Relaxed structures: In0.625Ga0.375As/In0.4375Ga0.5625As on In0.375Al0.625As(001)

Each layer is strained to the substrate's lattice, and an alloy is one quasirandom cell.

A superlattice of the two layers (As48Ga21In27), relaxed in r2SCAN:
96
Lattice="8.235 0 0 0 8.235 0 0 0 35.6635" pbc="T T T"
In -0.001 4.137 0.718
Ga 4.126 4.132 0.728
In 8.231 8.211 0.725
In 4.123 8.212 0.791
As 2.167 4.117 2.196
As 6.075 4.14 2.189
As 2.04 8.234 2.338
As 6.197 8.218 2.332
In 6.145 2.106 3.815
In 2.1 2.102 3.866
In 2.1 6.131 3.867
In 6.145 6.132 3.854
As 8.213 2.17 5.381
As 8.223 6.066 5.394
As 4.151 2.057 5.491
As 4.14 6.177 5.505
In 8.193 0.004 6.848
Ga 8.193 4.115 6.843
Ga 4.162 0.002 6.871
Ga 4.151 4.115 6.853
As 2.051 4.115 8.125
As 2.161 0.001 8.239
As 6.173 4.117 8.298
As 6.076 0 8.413
In 2.087 2.099 9.749
Ga 6.142 2.097 9.747
In 2.088 6.134 9.749
Ga 6.142 6.137 9.749
As 8.135 2.062 11.161
As 8.135 6.172 11.167
As 4.214 2.173 11.256
As 4.215 6.062 11.262
In 4.154 0.004 12.709
Ga 4.169 4.114 12.743
In 8.192 0.003 12.751
In 8.205 4.114 12.762
As 2.183 4.115 14.182
As 2.078 0.002 14.263
As 6.15 0.014 14.345
As 6.067 4.103 14.264
In 2.131 2.079 15.831
In 2.134 6.156 15.823
In 6.108 2.08 15.903
In 6.112 6.156 15.853
As 0.021 2.08 17.344
As 0.006 6.15 17.307
As 4.124 6.183 17.534
As 4.097 2.053 17.572
Ga 4.121 4.134 18.908
In 8.22 4.132 18.919
Ga 4.121 8.218 18.945
In 8.221 8.216 18.872
As 2.161 4.202 20.346
As 6.095 0.006 20.417
As 6.063 4.115 20.398
As 2.131 8.152 20.366
In 2.1 2.072 21.841
Ga 6.119 2.074 21.796
Ga 2.108 6.164 21.787
Ga 6.127 6.165 21.772
As 8.229 6.095 23.087
As 8.111 2.154 23.212
As 4.125 6.178 23.217
As 4.232 2.054 23.342
Ga 4.15 4.154 24.634
Ga 8.187 4.165 24.612
Ga 4.162 8.194 24.644
In 8.197 8.202 24.641
As 2.059 4.121 25.934
As 2.171 0.003 26.029
As 6.159 4.227 26.059
As 6.068 8.133 26.153
In 2.13 2.087 27.576
In 6.123 2.085 27.582
In 2.118 6.153 27.572
Ga 6.122 6.158 27.575
As 8.131 6.183 28.938
As 0.01 2.047 29.061
As 4.229 6.153 29.142
As 4.127 2.074 29.267
Ga 4.165 4.153 30.595
In 8.196 4.156 30.553
Ga 4.163 8.193 30.567
In 8.196 8.19 30.588
As 2.15 4.232 31.966
As 2.173 8.116 31.986
As 6.092 4.118 32.103
As 6.064 8.231 32.12
In 2.111 2.068 33.418
Ga 6.115 2.069 33.486
Ga 2.119 6.161 33.452
Ga 6.124 6.163 33.484
As 8.152 2.053 34.827
As 0.015 6.176 34.752
As 4.11 6.096 34.915
As 4.191 2.134 34.989
